Relaxed surfaces of OHf5Tc3 (P4/mmm)

Miller indices refer to the conventional cell with roughly a = 3.2 Å, c = 13.8 Å. A slab's termination, or an adsorbate's site, needn't be the most stable one. Unless it was free, the lattice is the bulk crystal's, which may come from another functional.

A (001) slab (5 Hf, 1 O and 3 Tc atoms), relaxed in PBEsol with the first 3 atoms held:
9
Lattice="3.2419 0 0 0 3.2419 0 0 0 26.6721" pbc="T T F"
Tc 1.621 1.621 11.165
Hf 0 0 12.839
Tc 1.621 1.621 14.441
O 0 0 7.319
Hf 1.621 1.621 7.689
Hf 0 0 9.694
Hf 0 0 16.025
Tc 1.621 1.621 17.751
Hf 0 0 19.146
